Relaxed point defects in Y2O3 (P-3m1)

Each is one defect in a periodic cell, named by the atoms that it adds and removes. Nearby atoms may have rearranged, and its site needn't be the most stable one. Unless it was free, the lattice is the bulk crystal's, which may come from another functional.

One O vacancy (O53Y36), relaxed in r2SCAN:
89
Lattice="-10.9667 0 0 5.4834 -9.4974 0 -16.4501 9.4974 11.6933" pbc="T T T"
O -1.801 -9.496 -0.001
O 1.801 -9.496 -0.001
O -3.643 -6.307 -0.001
O 0 -6.33 0.012
O 3.643 -6.307 -0.001
O -1.84 -3.187 -0.001
O 1.841 -3.187 -0.001
Y -1.828 -7.386 1.459
Y 1.829 -7.386 1.459
Y -5.483 -7.347 1.485
Y -7.315 -4.222 1.452
Y -3.651 -4.222 1.452
Y 0 -4.218 1.459
Y -9.106 -1.073 1.485
Y -1.86 -1.073 1.485
Y -5.483 -1.048 1.452
O -9.142 -5.276 2.073
O -5.483 -5.254 2.075
O -1.825 -5.276 2.073
O -10.967 -2.093 2.063
O -7.293 -2.119 2.074
O -3.673 -2.119 2.074
O -12.781 1.049 2.063
O -9.152 1.049 2.063
O -5.483 1.061 2.073
O -10.967 -4.214 3.782
O -7.313 -4.22 3.785
O -3.653 -4.22 3.785
O -12.803 -1.058 3.797
O -9.13 -1.058 3.797
O -5.483 -1.051 3.784
O -14.618 2.11 3.781
O -10.967 2.122 3.797
O -7.316 2.11 3.781
Y -9.136 -5.273 4.389
Y -5.483 -5.265 4.4
Y -1.83 -5.273 4.389
Y -10.967 -2.108 4.393
Y -7.303 -2.113 4.4
Y -3.664 -2.113 4.4
Y -12.794 1.057 4.393
Y -9.139 1.057 4.393
Y -5.483 1.054 4.389
O -12.797 -3.169 5.846
O -9.136 -3.169 5.846
O -5.483 -3.164 5.845
O -14.628 0.002 5.846
O -10.967 0.002 5.846
O -7.305 0.002 5.846
O -16.45 3.167 5.847
O -12.797 3.173 5.846
O -9.136 3.173 5.846
Y -16.45 -1.051 7.303
Y -12.794 -1.053 7.299
Y -9.139 -1.053 7.299
Y -18.269 2.117 7.292
Y -14.63 2.117 7.292
Y -10.967 2.111 7.299
Y -20.103 5.277 7.303
Y -16.45 5.269 7.292
Y -12.797 5.277 7.303
O -14.618 -2.106 7.911
O -10.967 -2.118 7.896
O -7.316 -2.106 7.911
O -16.45 1.055 7.908
O -12.803 1.062 7.895
O -9.13 1.062 7.895
O -18.28 4.224 7.907
O -14.62 4.224 7.907
O -10.967 4.218 7.911
O -16.45 -1.057 9.619
O -12.781 -1.046 9.629
O -9.152 -1.046 9.629
O -18.26 2.123 9.618
O -14.64 2.123 9.618
O -10.967 2.097 9.629
O -20.108 5.28 9.619
O -16.45 5.257 9.617
O -12.792 5.28 9.619
Y -20.073 1.076 10.207
Y -16.45 1.052 10.24
Y -12.827 1.076 10.207
Y -21.933 4.222 10.233
Y -18.282 4.226 10.24
Y -14.618 4.226 10.24
Y -23.762 7.389 10.233
Y -20.105 7.389 10.233
Y -16.45 7.351 10.208
O -21.933 6.333 11.68
